Relaxed surfaces of Li2CdSe2 (P42/nmc)

Miller indices refer to the conventional cell with roughly a = 4.3 Å, c = 12.2 Å. A slab's termination, or an adsorbate's site, needn't be the most stable one. Unless it was free, the lattice is the bulk crystal's, which may come from another functional.

A (102) slab (6 Cd, 12 Li and 12 Se atoms), relaxed in r2SCAN+rVV10:
30
Lattice="4.2589 0 0 0 14.8529 0 0 0 23.3093" pbc="T T F"
Li 2.129 1.399 7.05
Li 2.129 8.753 7.591
Se 0 2.567 7.722
Se 0 9.871 8.151
Cd 0 12.395 8.168
Se 2.129 13.937 8.153
Se 2.129 6.44 8.375
Cd 2.129 3.898 8.784
Li 0 7.173 9.167
Li 0 0.648 9.254
Li 2.129 13.653 10.691
Cd 0 9.852 10.814
Li 2.129 6.485 10.943
Se 2.129 3.828 11.481
Se 2.129 11.332 11.654
Se 0 14.81 11.655
Se 0 7.46 11.829
Li 0 4.804 12.367
Cd 2.129 1.436 12.495
Li 0 12.489 12.618
Li 2.129 4.116 14.142
Li 2.129 10.641 14.056
Cd 0 7.391 14.525
Se 0 4.849 14.934
Cd 2.129 13.747 15.141
Se 2.129 1.418 15.159
Se 0 12.205 15.157
Se 2.129 8.722 15.588
Li 0 2.536 15.718
Li 0 9.89 16.26

A (101) slab (6 Cd, 12 Li and 12 Se atoms), relaxed in r2SCAN+rVV10:
30
Lattice="4.2589 0 0 0 12.8917 0 0 0 26.4393" pbc="T T F"
Se 2.129 1.698 7.518
Cd 0 0.201 8.037
Li 0 3.223 8.081
Li 2.129 9.471 8.522
Se 0 10.67 8.744
Se 2.129 7.317 9.737
Li 2.129 2.111 10.055
Li 0 8.31 10.299
Se 0 3.543 10.532
Cd 2.129 5.124 11.111
Cd 0 11.468 11.315
Se 2.129 0.195 11.682
Li 2.129 8.119 12.219
Li 0 1.721 12.268
Se 0 9.29 12.771
Se 2.129 5.826 13.669
Li 2.129 0.504 14.171
Li 0 6.998 14.22
Se 0 2.03 14.758
Cd 2.129 3.649 15.124
Cd 0 9.992 15.328
Se 2.129 11.573 15.907
Li 2.129 6.807 16.14
Li 0 0.114 16.385
Se 0 7.799 16.703
Se 2.129 4.446 17.695
Li 0 5.646 17.918
Cd 2.129 2.024 18.402
Li 2.129 11.893 18.358
Se 0 0.527 18.921

A (103) slab (8 Cd, 16 Li and 16 Se atoms), relaxed in r2SCAN+rVV10:
40
Lattice="4.2589 0 0 0 17.6437 0 0 0 25.5287" pbc="T T F"
Se 0 1.578 6.997
Cd 2.129 2.964 7.273
Li 2.129 7.903 7.788
Se 2.129 5.47 8.006
Se 0 8.91 8.613
Li 2.129 15.463 8.815
Li 0 5.985 8.868
Cd 0 11.374 9.141
Li 0 1.327 9.43
Se 2.129 12.905 9.505
Se 0 16.319 9.987
Li 2.129 4.796 10.447
Se 2.129 2.175 10.943
Li 0 14.047 10.897
Cd 0 8.301 11.194
Cd 2.129 17.21 11.418
Se 0 5.705 11.539
Li 2.129 12.033 11.944
Li 0 3.057 11.986
Se 2.129 9.543 12.379
Se 0 12.977 13.15
Li 2.129 1.82 13.543
Li 0 10.488 13.585
Se 2.129 16.815 13.99
Cd 0 5.311 14.111
Cd 2.129 14.22 14.334
Se 0 2.702 14.586
Li 2.129 8.474 14.632
Li 0 0.081 15.082
Se 2.129 6.202 15.542
Se 0 9.616 16.023
Li 2.129 3.55 16.099
Cd 2.129 11.147 16.388
Li 0 7.057 16.714
Li 2.129 16.535 16.661
Se 2.129 13.611 16.915
Se 0 17.051 17.523
Li 0 14.618 17.74
Cd 0 1.914 18.256
Se 2.129 3.299 18.532

A (114) slab (10 Cd, 20 Li and 20 Se atoms), relaxed in r2SCAN+rVV10:
50
Lattice="6.023 0 0 0 17.122 0 0 0 23.1943" pbc="T T F"
Se 1.9 0.011 7.081
Se 1.112 8.572 7.081
Li 5.769 6.384 7.224
Li 3.265 14.945 7.224
Se 1.299 4.49 7.38
Se 1.713 13.051 7.38
Li 2.496 6.681 7.755
Li 0.515 15.242 7.755
Cd 0.58 2.053 7.858
Cd 2.432 10.614 7.858
Li 2.972 4.224 9.18
Li 0.039 12.785 9.18
Cd 3.085 0.048 9.445
Se 4.332 6.471 9.372
Cd 5.95 8.609 9.445
Se 4.702 15.032 9.372
Se 4.534 2.297 9.501
Se 4.5 10.858 9.501
Li 5.96 4.586 9.563
Li 3.074 13.147 9.563
Li 5.994 2.111 11.494
Se 1.436 4.296 11.545
Li 3.04 10.672 11.494
Se 1.575 12.857 11.545
Se 1.575 0.2 11.649
Cd 2.863 6.529 11.597
Se 1.436 8.761 11.649
Cd 0.149 15.09 11.597
Li 3.04 2.385 11.7
Li 5.994 10.946 11.7
Li 5.96 8.471 13.631
Li 3.074 17.032 13.631
Se 4.5 2.199 13.694
Cd 5.95 4.448 13.749
Se 4.534 10.76 13.694
Cd 3.085 13.009 13.749
Se 4.332 6.586 13.823
Se 4.702 15.147 13.823
Li 0.039 0.272 14.014
Li 2.972 8.833 14.014
Cd 2.432 2.443 15.336
Cd 0.58 11.004 15.336
Li 2.496 6.376 15.439
Li 0.515 14.937 15.439
Se 1.713 0.006 15.814
Se 1.299 8.567 15.814
Li 5.769 6.673 15.97
Li 3.265 15.234 15.97
Se 1.112 4.485 16.113
Se 1.9 13.046 16.113
